Relaxed point defects in CdSiN2 (Pna21)

Each is one defect in a periodic cell, named by the atoms that it adds and removes. Nearby atoms may have rearranged, and its site needn't be the most stable one. Unless it was free, the lattice is the bulk crystal's, which may come from another functional.

One N vacancy (Cd16N31Si16, charge +3), relaxed in r2SCAN:
63
Lattice="-5.3797 -6.7141 5.2497 5.3797 -6.7141 5.2497 -5.3797 6.7141 5.2497" pbc="T T T"
N 0.685 -2.214 2.223
N -2.005 -1.142 2.229
Si -0.323 -0.851 2.626
N -2.886 -2.815 4.334
N -0.196 -0.526 4.332
N -3.355 -5.573 4.849
N 2.018 -5.57 4.862
N -0.676 -4.499 4.867
N -3.36 1.139 4.857
Cd -5.016 -2.573 5.02
Si -2.357 -4.197 5.221
Cd 0.415 -2.504 5.227
Cd -2.28 -0.828 5.2
Si -5.034 0.833 5.219
Cd -4.975 4.192 5.242
Si -5.029 -5.88 5.253
Si 0.35 -5.852 5.267
Si 3.022 -4.188 5.256
Si -2.366 2.524 5.258
N -2.571 -3.897 6.949
N -5.156 0.507 6.945
N -5.148 -6.203 6.955
N 0.197 -6.195 6.959
N 2.892 -3.878 6.976
N -2.504 2.809 6.967
N -7.453 -1.135 7.446
N 0.677 -8.94 7.466
N -2.013 -7.87 7.487
N 0.654 -2.226 7.481
N -1.993 -1.118 7.464
Si -3.025 -9.243 7.882
Si 2.364 -9.223 7.861
Si -0.342 -7.567 7.863
Cd -3.094 -5.91 7.879
Cd 2.267 -5.921 7.865
Cd -5.92 -4.383 7.897
Cd -0.289 -4.25 7.863
Si -0.297 -0.812 7.88
Cd -3.095 0.849 7.883
Cd -5.771 2.6 7.875
Si -2.574 -2.599 7.978
Si -6.024 -0.469 7.967
N -2.884 -9.54 9.593
N -0.191 -7.267 9.587
N -8.266 -2.813 9.596
N -2.872 -2.811 9.607
N -5.596 -0.525 9.583
N -0.191 -0.528 9.585
N -0.669 -11.216 10.128
N -3.366 -5.562 10.106
N -6.048 -4.482 10.1
N -0.673 -4.51 10.094
Cd -2.308 -7.542 10.435
Si -5.039 -5.876 10.491
Si -2.341 -4.228 10.522
Cd -5 -2.526 10.466
Cd -7.727 -0.845 10.541
Cd -2.257 -0.79 10.52
N -5.193 -6.168 12.199
N -2.464 -3.888 12.216
Si -3.053 -9.242 13.149
Cd -3.206 -5.786 13.116
Cd -5.826 -4.195 13.079

One N vacancy (Cd16N31Si16, charge -3), loosely relaxed in r2SCAN:
63
Lattice="-5.3797 -6.7141 5.2497 5.3797 -6.7141 5.2497 -5.3797 6.7141 5.2497" pbc="T T T"
N -2.037 -1.135 2.228
N 0.638 -2.225 2.257
Si -0.359 -0.833 2.642
N -2.883 -2.83 4.272
N -0.201 -0.559 4.361
N 1.972 -5.566 4.828
N -3.396 1.14 4.845
N -3.371 -5.553 4.899
N -0.711 -4.485 4.879
Si 0.301 -5.881 5.231
Si 3.011 -4.216 5.232
Si -5.067 0.825 5.234
Cd -4.954 4.168 5.249
Si -5.06 -5.877 5.265
Si -2.401 -4.142 5.257
Cd 0.407 -2.536 5.258
Cd -2.345 -0.862 5.256
Si -2.367 2.48 5.283
Cd -4.981 -2.494 5.421
N 0.154 -6.154 6.94
N 2.827 -3.947 6.93
N -5.195 0.498 6.939
N -5.217 -6.198 6.962
N -2.581 -3.725 6.955
N -2.537 2.833 6.982
N 0.649 -8.902 7.418
N -2.066 -7.84 7.459
N 0.726 -2.219 7.497
N -7.307 -1.218 7.487
N -1.894 -1.069 7.481
Si 2.321 -9.227 7.845
Si -0.377 -7.534 7.842
Cd -3.154 -5.783 7.83
Cd -5.681 -3.987 7.846
Si -5.445 -1.061 7.833
Cd -3.1 0.818 7.842
Si -3.055 -9.22 7.884
Cd 2.261 -5.875 7.86
Cd -0.486 -4.15 7.853
Si -3.136 -2.282 7.918
Si -0.24 -0.827 7.899
Cd -5.804 2.48 7.856
N -0.252 -7.182 9.513
N -2.899 -9.536 9.587
N -8.257 -2.868 9.594
N -2.827 -2.76 9.613
N -0.129 -0.568 9.613
N -5.585 -0.534 9.572
N -0.737 -11.302 10.021
N -3.363 -5.559 10.084
N -0.678 -4.487 10.116
N -6.109 -4.611 10.251
Cd -5.003 -2.595 10.37
Cd -7.639 -0.85 10.437
Cd -2.231 -7.562 10.521
Si -5.031 -5.905 10.534
Si -2.359 -4.174 10.489
Cd -2.266 -0.786 10.478
N -2.515 -3.894 12.199
N -5.034 -6.193 12.254
Si -2.971 -9.278 13.124
Cd -2.956 -5.939 13.14
Cd -5.771 -4.189 13.081

One N vacancy (Cd16N31Si16, charge -1), loosely relaxed in r2SCAN:
63
Lattice="-5.3797 -6.7141 5.2497 5.3797 -6.7141 5.2497 -5.3797 6.7141 5.2497" pbc="T T T"
N 0.686 -2.269 2.238
N -1.887 -1.076 2.291
Si -0.19 -0.875 2.825
N -2.885 -2.799 4.354
N -0.214 -0.642 4.541
N 1.997 -5.56 4.842
N -3.399 -5.531 4.843
N -3.376 1.141 4.823
N -0.704 -4.52 4.861
Si 0.324 -5.88 5.248
Si -5.123 -5.675 5.181
Si 2.993 -4.16 5.185
Cd -4.992 -2.507 5.236
Si -5.046 0.835 5.241
Si -2.346 2.501 5.21
Cd -4.96 4.209 5.237
Si -2.37 -4.183 5.271
Cd 0.403 -2.604 5.335
Cd -2.316 -0.824 5.294
N 2.894 -3.875 6.91
N -5.163 0.503 6.949
N -2.495 2.809 6.916
N 0.202 -6.152 6.962
N -2.523 -3.933 6.995
N 0.763 -8.844 7.422
N -1.985 -7.888 7.437
N -4.714 -2.248 7.499
N -2.013 -1.163 7.535
N -7.39 -1.141 7.463
Cd -5.715 -4.457 7.618
N 0.674 -2.214 7.557
Si -3.007 -9.252 7.848
Cd -3.365 -5.996 7.82
Cd 2.302 -5.866 7.83
Si 2.423 -9.176 7.888
Si -0.321 -7.536 7.851
Cd -0.454 -4.209 7.884
Si -3.037 -2.539 7.904
Si -5.712 -0.862 7.869
Si -0.334 -0.825 7.929
Cd -3.074 0.836 7.857
Cd -5.763 2.489 7.872
N -2.947 -9.505 9.565
N -0.206 -7.242 9.567
N -8.241 -2.825 9.573
N -2.878 -2.815 9.618
N -5.586 -0.537 9.582
N -0.192 -0.477 9.645
N -0.754 -11.095 9.86
N -6.056 -4.556 10.035
N -0.672 -4.496 10.124
N -3.37 -5.563 10.17
Cd -4.997 -2.562 10.409
Cd -2.3 -7.534 10.453
Si -2.351 -4.191 10.526
Cd -7.692 -0.803 10.457
Cd -2.258 -0.816 10.528
Si -5.044 -5.902 10.553
N -2.449 -3.849 12.236
N -5.19 -6.163 12.263
Cd -5.745 -4.094 12.964
Si -3.005 -9.234 13.119
Cd -3.089 -5.861 13.101

One N vacancy (Cd16N31Si16, charge -2, atomic moments summing to 0.5 μB), relaxed in r2SCAN:
63
Lattice="-5.3797 -6.7141 5.2497 5.3797 -6.7141 5.2497 -5.3797 6.7141 5.2497" pbc="T T T"
N 0.648 -2.237 2.245
N -2.031 -1.145 2.231
Si -0.35 -0.845 2.634
N -2.915 -2.812 4.303
N -0.195 -0.554 4.351
N 1.958 -5.576 4.837
N -3.378 1.139 4.845
N -3.381 -5.546 4.891
N -0.722 -4.488 4.887
Si 2.998 -4.225 5.231
Cd 0.411 -2.536 5.247
Cd -2.319 -0.851 5.236
Si -5.05 0.822 5.24
Cd -4.957 4.167 5.241
Si -5.066 -5.887 5.256
Si 0.291 -5.88 5.255
Si -2.41 -4.138 5.269
Si -2.354 2.494 5.255
Cd -5.021 -2.551 5.425
N 2.823 -3.943 6.932
N -5.17 0.502 6.949
N -5.21 -6.208 6.956
N 0.152 -6.154 6.967
N -2.584 -3.729 6.972
N -2.503 2.837 6.958
N 0.653 -8.908 7.432
N -2.056 -7.837 7.477
N 0.732 -2.195 7.478
N -7.289 -1.21 7.488
N -1.909 -1.066 7.468
Cd -3.143 -5.798 7.829
Cd -0.471 -4.135 7.849
Cd -5.706 -4.031 7.795
Si -3.043 -9.227 7.877
Si 2.323 -9.229 7.859
Si -0.367 -7.542 7.865
Cd 2.265 -5.881 7.856
Si -3.106 -2.286 7.93
Si -5.477 -0.99 7.872
Si -0.25 -0.815 7.881
Cd -3.078 0.842 7.852
Cd -5.802 2.484 7.868
N -2.898 -9.546 9.581
N -0.213 -7.229 9.554
N -8.26 -2.853 9.585
N -2.861 -2.774 9.615
N -0.142 -0.573 9.599
N -5.604 -0.54 9.599
N -0.753 -11.319 10.015
N -3.351 -5.567 10.083
N -0.676 -4.5 10.111
N -6.079 -4.569 10.15
Cd -5.004 -2.572 10.423
Cd -2.238 -7.566 10.51
Si -5.025 -5.891 10.507
Si -2.356 -4.184 10.495
Cd -7.669 -0.84 10.458
Cd -2.269 -0.79 10.485
N -5.068 -6.169 12.229
N -2.509 -3.897 12.208
Si -2.972 -9.266 13.117
Cd -2.982 -5.937 13.134
Cd -5.766 -4.186 13.094

One Si vacancy (Cd16N32Si15, charge -4), loosely relaxed in r2SCAN:
63
Lattice="-5.3797 -6.7141 5.2497 5.3797 -6.7141 5.2497 -5.3797 6.7141 5.2497" pbc="T T T"
N 0.602 -2.182 2.246
N -2.034 -1.179 2.363
Si -0.405 -0.829 2.775
N -2.934 -2.926 4.307
N -0.294 -0.606 4.501
N -3.104 -5.703 4.781
N -0.632 -4.488 4.813
N -3.405 1.145 4.774
N 1.97 -5.471 4.863
Cd -2.421 -0.857 5.14
Si 0.353 -5.867 5.219
Si -2.32 -4.282 5.197
Si 2.917 -4.078 5.206
Cd -4.964 -2.534 5.239
Si -5.049 0.816 5.224
Cd -5.26 -5.94 5.293
Cd 0.291 -2.556 5.257
Si -2.42 2.496 5.274
Cd -5.151 4.197 5.284
N 0.15 -6.202 6.931
N -2.486 -3.949 6.908
N -5.168 0.499 6.936
N 2.854 -3.881 6.955
N -2.645 2.785 6.983
N -2.096 -1.237 7.306
N -5.214 -6.095 7.422
N 0.661 -2.277 7.413
N 0.673 -8.937 7.452
N -2.021 -7.918 7.478
N -4.737 -2.238 7.462
N -7.404 -1.175 7.482
Cd 2.344 -5.964 7.603
Cd -3.107 -5.905 7.85
Si -3.051 -2.592 7.841
Cd -5.786 2.49 7.825
Si 2.352 -9.254 7.857
Si -3.116 -9.232 7.882
Si -0.35 -7.582 7.853
Cd -0.416 -4.22 7.872
Si -0.438 -0.968 7.854
Si -5.724 -0.855 7.858
Cd -5.855 -4.128 7.953
Cd -3.016 0.679 8.031
N -2.967 -3.002 9.484
N -0.514 -0.892 9.48
N -3.086 -9.422 9.595
N -0.21 -7.26 9.558
N -8.311 -2.855 9.588
N -5.546 -0.532 9.552
N -0.874 -10.85 9.928
N -0.725 -4.572 10.097
N -3.41 -5.655 10.183
N -6.09 -4.495 10.23
Cd -2.292 -7.57 10.491
Si -2.407 -4.248 10.473
Cd -4.829 -2.447 10.471
Cd -7.662 -0.914 10.478
Si -5.106 -5.92 10.566
N -2.506 -3.913 12.184
N -5.256 -6.236 12.267
Cd -5.858 -4.197 13.046
Si -3.066 -9.252 13.129
Cd -3.182 -5.907 13.124

One Si vacancy (Cd16N32Si15, charge -3, atomic moments summing to 0.7 μB), loosely relaxed in r2SCAN:
63
Lattice="-5.3797 -6.7141 5.2497 5.3797 -6.7141 5.2497 -5.3797 6.7141 5.2497" pbc="T T T"
N 0.6 -2.187 2.244
N -2.034 -1.182 2.358
Si -0.408 -0.832 2.773
N -2.935 -2.921 4.32
N -0.292 -0.598 4.501
N -3.109 -5.721 4.764
N -0.642 -4.499 4.831
N -3.406 1.145 4.787
N 1.976 -5.484 4.862
Cd -2.424 -0.855 5.138
Si 0.358 -5.876 5.225
Si -2.335 -4.284 5.203
Si 2.916 -4.087 5.209
Cd 0.289 -2.562 5.241
Cd -4.977 -2.536 5.242
Si -5.053 0.81 5.226
Cd -5.234 -5.931 5.269
Si -2.421 2.501 5.273
Cd -5.12 4.119 5.314
N 0.155 -6.206 6.935
N -2.496 -3.946 6.912
N -5.179 0.5 6.938
N 2.842 -3.885 6.958
N -2.641 2.799 6.978
N -5.219 -6.107 7.396
N 0.658 -2.266 7.431
N -2.111 -1.214 7.356
N 0.673 -8.937 7.456
N -2.023 -7.913 7.487
N -4.738 -2.24 7.468
N -7.407 -1.177 7.482
Cd 2.339 -5.968 7.62
Si -0.447 -0.964 7.755
Cd -5.796 2.487 7.847
Si 2.35 -9.252 7.864
Si -3.115 -9.227 7.89
Si -0.349 -7.583 7.859
Cd -3.114 -5.91 7.857
Cd -0.425 -4.239 7.862
Cd -5.856 -4.139 7.939
Si -3.063 -2.597 7.854
Si -5.727 -0.858 7.862
Cd -3.07 0.738 7.995
N -0.459 -0.928 9.443
N -2.93 -2.965 9.503
N -3.087 -9.426 9.603
N -0.213 -7.266 9.564
N -8.345 -2.843 9.597
N -5.546 -0.537 9.556
N -0.87 -10.872 9.933
N -0.724 -4.573 10.091
N -3.413 -5.639 10.178
N -6.093 -4.484 10.22
Cd -2.297 -7.566 10.485
Si -2.403 -4.24 10.477
Cd -4.819 -2.445 10.475
Cd -7.621 -0.918 10.496
Si -5.105 -5.905 10.558
N -2.501 -3.908 12.187
N -5.251 -6.217 12.269
Cd -5.863 -4.17 13.046
Si -3.06 -9.252 13.129
Cd -3.143 -5.896 13.095

One interstitial N atom (Cd16N33Si16, charge +1, atomic moments summing to 1.5 μB), loosely relaxed in r2SCAN:
65
Lattice="-5.3797 -6.7141 5.2497 5.3797 -6.7141 5.2497 -5.3797 6.7141 5.2497" pbc="T T T"
N 0.619 -2.168 2.264
N -2.12 -1.215 2.285
Si -0.521 -1.038 2.874
N -2.91 -2.827 4.349
N -0.268 -0.644 4.512
N -3.264 -5.546 4.651
N -0.64 -4.502 4.841
N -3.399 1.14 4.841
N 2.034 -5.599 4.875
Si -4.934 -5.769 4.95
Si 0.345 -5.89 5.249
Si -2.317 -4.191 5.213
Si 3.027 -4.207 5.243
Cd -4.992 -2.522 5.228
Si -5.072 0.839 5.243
Cd 0.431 -2.598 5.32
Cd -2.397 -0.84 5.298
Si -2.402 2.509 5.267
Cd -4.984 4.198 5.253
N -4.723 -5.906 6.683
N -2.456 -3.887 6.932
N 0.172 -6.203 6.958
N 2.871 -3.895 6.956
N -5.199 0.536 6.954
N -2.596 2.824 6.965
N -5.741 -6.141 7.435
N 0.615 -8.969 7.49
N -2.043 -7.872 7.466
N -4.68 -2.193 7.454
N 0.668 -2.214 7.516
N -7.375 -1.184 7.467
N -2.022 -1.139 7.508
Cd -5.814 2.501 7.847
Si 2.273 -9.298 7.892
Si -3.074 -9.224 7.892
Si -0.359 -7.576 7.874
Cd 2.254 -5.886 7.855
Cd -2.864 -5.846 7.939
Cd -0.372 -4.192 7.87
Si -3.009 -2.527 7.87
Si -5.709 -0.833 7.87
Si -0.347 -0.843 7.877
Cd -3.122 0.823 7.883
Cd -5.884 -3.943 8.014
N -2.91 -9.551 9.589
N -0.227 -7.25 9.581
N -8.274 -2.826 9.592
N -2.9 -2.829 9.583
N -5.574 -0.543 9.581
N -0.183 -0.515 9.583
N -0.675 -11.186 10.041
N -3.406 -5.592 10.099
N -0.702 -4.499 10.104
N -6.089 -4.521 10.169
Cd -2.296 -7.582 10.481
Si -5.082 -5.907 10.537
Si -2.385 -4.202 10.499
Cd -4.961 -2.505 10.503
Cd -7.668 -0.824 10.465
Cd -2.25 -0.845 10.516
N -5.186 -6.176 12.247
N -2.523 -3.907 12.201
Cd -3.045 -5.931 12.973
Cd -5.872 -4.186 13.022
Si -3.041 -9.235 13.131

One interstitial N atom (Cd16N33Si16, charge +3), loosely relaxed in r2SCAN:
65
Lattice="-5.3797 -6.7141 5.2497 5.3797 -6.7141 5.2497 -5.3797 6.7141 5.2497" pbc="T T T"
N 0.708 -2.129 2.175
N -1.99 -1.109 2.193
Si -0.318 -0.782 2.606
N -2.827 -2.768 4.324
N -0.192 -0.494 4.311
N -3.442 -5.456 4.771
N -0.693 -4.501 4.852
N -3.327 1.17 4.855
N 1.934 -5.608 4.976
Si 0.247 -5.889 5.144
Si -5.085 -5.838 5.217
Si -2.364 -4.157 5.217
Cd 0.351 -2.479 5.223
Si -2.336 2.559 5.235
Cd -5.001 4.189 5.209
Si 2.962 -4.2 5.255
Cd -4.916 -2.641 5.291
Cd -2.264 -0.813 5.257
Si -4.986 0.864 5.278
N -1.66 -6.876 6.856
N -0.332 -6.43 6.913
N -5.218 -6.109 6.939
N -2.46 -3.818 6.923
N 2.822 -3.9 6.959
N -5.155 0.57 6.977
N -2.477 2.868 6.953
N 0.655 -2.186 7.446
N -7.404 -1.135 7.446
N 0.804 -9.02 7.453
N -4.695 -2.195 7.471
N -2.02 -1.087 7.492
N -1.781 -7.963 7.613
Si -5.712 -0.829 7.829
Si -3.099 -9.288 7.89
Si 2.479 -9.246 7.864
Cd 2.482 -5.853 7.924
Cd -3.341 -5.553 7.922
Cd -5.855 -4.092 7.863
Cd -0.423 -4.109 7.862
Si -3.01 -2.467 7.864
Si -0.337 -0.806 7.87
Cd -3.083 0.844 7.886
Cd -5.728 2.55 7.857
Si -0.064 -7.771 8.101
N -5.637 -0.562 9.549
N -2.933 -9.53 9.577
N -8.291 -2.814 9.554
N -2.864 -2.825 9.564
N -0.186 -0.523 9.579
N -0.072 -7.303 9.689
N -0.644 -4.537 10.044
Cd -7.869 -0.733 10.044
N -0.756 -11.21 10.079
N -3.34 -5.569 10.122
N -6.041 -4.46 10.098
Cd -4.952 -2.511 10.444
Cd -2.289 -7.538 10.469
Si -5.048 -5.853 10.493
Si -2.305 -4.186 10.477
Cd -2.266 -0.845 10.458
N -5.185 -6.16 12.194
N -2.364 -3.873 12.183
Cd -3.107 -5.803 12.998
Si -3.065 -9.222 13.089
Cd -5.79 -4.23 13.113

One interstitial N atom (Cd16N33Si16, charge -1), loosely relaxed in r2SCAN:
65
Lattice="-5.3797 -6.7141 5.2497 5.3797 -6.7141 5.2497 -5.3797 6.7141 5.2497" pbc="T T T"
N 0.687 -2.157 2.206
N -2.011 -1.141 2.222
Si -0.346 -0.8 2.613
N -0.192 -0.492 4.32
N -2.777 -2.795 4.355
N -3.652 -5.283 4.727
N -0.595 -4.444 4.82
N 2.002 -5.567 4.9
N -3.351 1.097 4.864
Si -5.212 -5.81 5.247
Cd -4.891 -2.576 5.223
Cd -4.985 4.233 5.233
Si 0.315 -5.872 5.265
Si -2.291 -4.241 5.313
Si 2.947 -4.159 5.268
Cd 0.345 -2.472 5.257
Cd -2.266 -0.842 5.259
Si -5.03 0.824 5.268
Si -2.369 2.47 5.266
N -2.631 -5.976 5.629
N -5.308 -6.114 6.943
N 0.189 -6.204 6.981
N 2.851 -3.874 6.978
N -2.419 -3.747 6.976
N -5.194 0.542 6.974
N -2.538 2.801 6.972
N 0.726 -8.944 7.512
N -4.701 -2.207 7.472
N 0.647 -2.177 7.505
N -7.401 -1.136 7.52
N -2.039 -1.052 7.518
N -1.935 -7.982 7.587
Cd -3.105 -5.893 7.807
Si -3.039 -9.241 7.91
Si 2.404 -9.242 7.904
Si -0.31 -7.585 7.919
Cd 2.28 -5.884 7.855
Cd -0.421 -4.204 7.863
Cd -5.801 -4.146 7.872
Si -3.01 -2.46 7.886
Si -5.702 -0.836 7.888
Si -0.354 -0.794 7.888
Cd -3.133 0.859 7.918
Cd -5.762 2.555 7.859
N -2.989 -9.52 9.625
N -0.168 -7.271 9.627
N -8.322 -2.921 9.567
N -2.851 -2.808 9.595
N -5.453 -0.561 9.576
N -0.237 -0.508 9.598
N -0.792 -11.152 10.067
N -3.347 -5.558 10.077
N -6.052 -4.482 10.125
N -0.643 -4.504 10.109
Cd -2.267 -7.552 10.474
Si -5.028 -5.858 10.493
Si -2.321 -4.194 10.495
Cd -4.886 -2.549 10.518
Cd -7.454 -1.215 10.547
Cd -2.32 -0.818 10.503
N -5.173 -6.159 12.203
N -2.464 -3.898 12.208
Si -3.06 -9.223 13.131
Cd -3.086 -5.881 13.13
Cd -5.801 -4.168 13.093

One interstitial N atom (Cd16N33Si16, charge -3), loosely relaxed in r2SCAN:
65
Lattice="-5.3797 -6.7141 5.2497 5.3797 -6.7141 5.2497 -5.3797 6.7141 5.2497" pbc="T T T"
N 0.762 -2.166 2.174
N -1.918 -1.154 2.162
Si -0.263 -0.804 2.569
N -2.736 -2.738 4.338
N -0.164 -0.464 4.272
N -3.785 -5.067 4.485
N -0.566 -4.301 4.732
N -3.334 1.104 4.9
N 1.85 -5.576 4.955
Si -5.146 -5.787 5.177
Si -2.319 -4.345 5.233
Cd -4.863 -2.678 5.198
Cd -5.05 4.209 5.213
Si 2.848 -4.216 5.311
Cd 0.338 -2.425 5.254
Cd -2.246 -0.844 5.262
Si -5.015 0.803 5.278
Si -2.348 2.469 5.302
Si -0.024 -5.898 5.368
N -1.808 -5.948 5.81
N -5.13 -6.134 6.904
N -2.481 -3.755 6.925
N 2.829 -3.899 7.026
N -5.209 0.522 6.974
N -2.483 2.763 7.01
N 0.351 -6.231 7.109
N -4.718 -2.231 7.446
N 0.775 -8.957 7.503
N 0.639 -2.193 7.526
N -7.409 -1.171 7.501
N -2.05 -1.058 7.512
N -1.874 -8.036 7.652
Cd -2.976 -5.929 7.738
Cd -5.785 -4.187 7.831
Cd -0.457 -4.238 7.806
Cd -5.725 2.56 7.835
Si -2.983 -9.276 7.937
Si 2.46 -9.232 7.893
Cd 2.359 -5.928 7.891
Si -3.03 -2.477 7.862
Si -5.706 -0.867 7.893
Si -0.362 -0.801 7.879
Si -0.252 -7.606 7.96
Cd -3.18 0.857 8.011
N -8.327 -2.914 9.604
N -2.854 -2.813 9.577
N -5.441 -0.613 9.55
N -0.252 -0.515 9.588
N -3 -9.541 9.655
N -0.128 -7.319 9.676
N -0.904 -11.219 10.136
N -3.329 -5.564 10.064
N -6.043 -4.479 10.109
N -0.64 -4.533 10.085
Cd -2.244 -7.578 10.454
Si -5.008 -5.853 10.474
Si -2.319 -4.195 10.478
Cd -4.938 -2.518 10.527
Cd -7.728 -1.093 10.493
Cd -2.4 -0.76 10.474
N -5.165 -6.189 12.173
N -2.431 -3.892 12.184
Cd -3.042 -5.907 13.12
Si -3.07 -9.245 13.151
Cd -5.706 -4.201 13.186

One interstitial N atom (Cd16N33Si16, charge +2, atomic moments summing to 0.7 μB), loosely relaxed in r2SCAN:
65
Lattice="-5.3797 -6.7141 5.2497 5.3797 -6.7141 5.2497 -5.3797 6.7141 5.2497" pbc="T T T"
N 0.718 -2.135 2.177
N -1.982 -1.111 2.196
Si -0.306 -0.787 2.607
N -2.824 -2.761 4.321
N -0.186 -0.497 4.314
N -3.444 -5.448 4.765
N -0.695 -4.506 4.836
N -3.329 1.169 4.842
N 1.933 -5.619 4.995
Si 0.234 -5.91 5.175
Si -5.08 -5.836 5.218
Si -2.362 -4.151 5.215
Cd 0.358 -2.492 5.225
Si -2.338 2.551 5.246
Cd -4.996 4.182 5.207
Si 2.959 -4.209 5.266
Cd -4.922 -2.632 5.272
Cd -2.264 -0.807 5.258
Si -4.988 0.854 5.268
N -1.735 -6.795 6.864
N -0.318 -6.373 6.901
N -5.218 -6.112 6.938
N -2.452 -3.796 6.915
N 2.831 -3.901 6.97
N -5.16 0.564 6.969
N -2.492 2.832 6.963
N -7.407 -1.14 7.434
N 0.802 -8.998 7.455
N -4.695 -2.198 7.46
N 0.651 -2.194 7.456
N -2.023 -1.077 7.495
N -1.809 -7.979 7.642
Cd -0.408 -4.158 7.84
Si -5.716 -0.834 7.823
Si -3.065 -9.276 7.888
Si 2.47 -9.242 7.863
Cd 2.464 -5.858 7.912
Cd -3.321 -5.551 7.919
Cd -5.846 -4.098 7.864
Si -3.01 -2.465 7.86
Si -0.337 -0.808 7.871
Cd -3.1 0.845 7.906
Cd -5.719 2.551 7.854
Si -0.117 -7.74 8.059
N -5.62 -0.568 9.534
N -2.942 -9.555 9.585
N -8.284 -2.816 9.561
N -2.863 -2.824 9.563
N -0.184 -0.523 9.581
N -0.059 -7.304 9.674
N -0.644 -4.535 10.048
N -0.758 -11.214 10.078
N -3.342 -5.562 10.122
N -6.042 -4.466 10.102
Cd -7.845 -0.743 10.088
Cd -2.276 -7.544 10.438
Si -5.042 -5.853 10.496
Si -2.304 -4.184 10.48
Cd -4.958 -2.504 10.452
Cd -2.264 -0.847 10.459
N -5.175 -6.161 12.199
N -2.369 -3.873 12.187
Cd -3.093 -5.814 13.006
Si -3.061 -9.222 13.097
Cd -5.788 -4.215 13.104

One interstitial N atom (Cd16N33Si16, charge -2, atomic moments summing to 0.8 μB), loosely relaxed in r2SCAN:
65
Lattice="-5.3797 -6.7141 5.2497 5.3797 -6.7141 5.2497 -5.3797 6.7141 5.2497" pbc="T T T"
N 0.737 -2.171 2.19
N -1.952 -1.151 2.195
Si -0.288 -0.812 2.59
N -0.176 -0.476 4.294
N -2.8 -2.773 4.353
N -3.631 -5.244 4.581
N -0.563 -4.295 4.732
N 1.891 -5.58 4.941
N -3.345 1.103 4.875
Si -5.109 -5.826 5.2
Cd -4.9 -2.631 5.213
Cd -5.034 4.207 5.222
Si 0.04 -5.875 5.316
Si -2.291 -4.286 5.273
Si 2.905 -4.221 5.293
Cd 0.383 -2.427 5.252
Cd -2.258 -0.852 5.255
Si -5.024 0.811 5.266
Si -2.357 2.465 5.284
N -1.813 -5.941 5.857
N -5.149 -6.146 6.921
N 2.857 -3.903 7.008
N -2.468 -3.758 6.957
N -5.206 0.528 6.963
N -2.506 2.769 6.992
N 0.278 -6.212 7.064
N 0.746 -8.953 7.501
N -4.713 -2.225 7.452
N 0.651 -2.19 7.51
N -7.403 -1.171 7.487
N -2.042 -1.059 7.509
N -1.911 -8.018 7.629
Cd -3.02 -5.911 7.78
Cd -5.777 -4.185 7.846
Cd -0.439 -4.202 7.836
Cd -5.739 2.556 7.821
Si -3.003 -9.276 7.93
Si 2.427 -9.238 7.899
Si -0.285 -7.602 7.943
Cd 2.32 -5.915 7.867
Si -3.028 -2.466 7.874
Si -5.708 -0.859 7.877
Si -0.355 -0.803 7.881
Cd -3.175 0.849 7.983
N -5.467 -0.593 9.54
N -2.962 -9.554 9.642
N -8.325 -2.912 9.588
N -2.862 -2.804 9.586
N -0.239 -0.526 9.592
N -0.151 -7.3 9.65
N -0.818 -11.221 10.113
N -3.34 -5.56 10.073
N -6.048 -4.478 10.113
N -0.649 -4.521 10.092
Cd -2.256 -7.57 10.452
Si -5.02 -5.852 10.484
Si -2.329 -4.188 10.484
Cd -4.934 -2.513 10.514
Cd -7.672 -1.132 10.523
Cd -2.372 -0.774 10.484
N -5.167 -6.176 12.188
N -2.449 -3.89 12.192
Si -3.057 -9.244 13.134
Cd -3.047 -5.904 13.084
Cd -5.757 -4.194 13.142

One interstitial Cd atom (Cd17N32Si16, charge +2), loosely relaxed in r2SCAN:
65
Lattice="-5.3797 -6.7141 5.2497 5.3797 -6.7141 5.2497 -5.3797 6.7141 5.2497" pbc="T T T"
N 0.707 -2.248 2.272
N -2.022 -1.195 2.277
Si -0.316 -0.889 2.672
N -2.92 -2.906 4.334
Cd -3.162 -0.653 4.316
N -0.163 -0.629 4.393
N -3.501 1.345 4.781
N -3.333 -5.631 4.924
N 2.052 -5.551 4.868
N -0.659 -4.493 4.88
Si 0.358 -5.881 5.239
Si 3.144 -4.215 5.207
Cd 0.779 -2.732 5.194
Si -2.338 2.545 5.232
Si -4.999 -5.934 5.332
Si -2.356 -4.273 5.288
Cd -5.054 -2.61 5.314
Si -5.126 0.932 5.274
Cd -4.923 4.124 5.274
Cd -1.48 -1.7 5.763
N 2.994 -3.779 6.895
N -2.456 2.824 6.939
N -5.186 -6.202 7.04
N 0.216 -6.181 6.955
N -2.479 -3.851 6.988
N -5.171 0.561 6.963
N 0.676 -8.943 7.5
N -1.998 -7.834 7.465
N -4.71 -2.2 7.488
N 0.691 -2.23 7.494
N -7.378 -1.097 7.471
Cd 2.306 -5.692 7.566
N -2.006 -1.154 7.738
Si 2.343 -9.334 7.832
Si -2.968 -9.231 7.839
Cd -3.074 0.839 7.806
Si -0.333 -7.553 7.861
Cd -3.09 -5.893 7.89
Cd -5.746 -4.201 7.92
Cd -0.402 -4.208 7.902
Si -5.705 -0.812 7.878
Cd -5.791 2.518 7.877
Si -3.078 -2.534 7.983
Si -0.283 -0.846 8.02
N -2.67 -9.542 9.526
N -0.149 -7.228 9.588
N -8.197 -2.779 9.576
N -5.541 -0.527 9.582
N -2.996 -2.855 9.671
N -0.134 -0.601 9.706
N -0.595 -11.295 10.099
N -3.393 -5.619 10.122
N -6.067 -4.572 10.115
N -0.765 -4.468 10.108
Cd -2.251 -7.526 10.493
Si -5.061 -5.931 10.548
Si -2.427 -4.229 10.526
Cd -5.058 -2.54 10.508
Cd -2.277 -0.868 10.481
Cd -7.614 -0.841 10.487
N -2.508 -3.978 12.236
N -5.198 -6.223 12.269
Si -2.98 -9.188 13.127
Cd -5.773 -4.218 13.111
Cd -3.11 -5.915 13.161
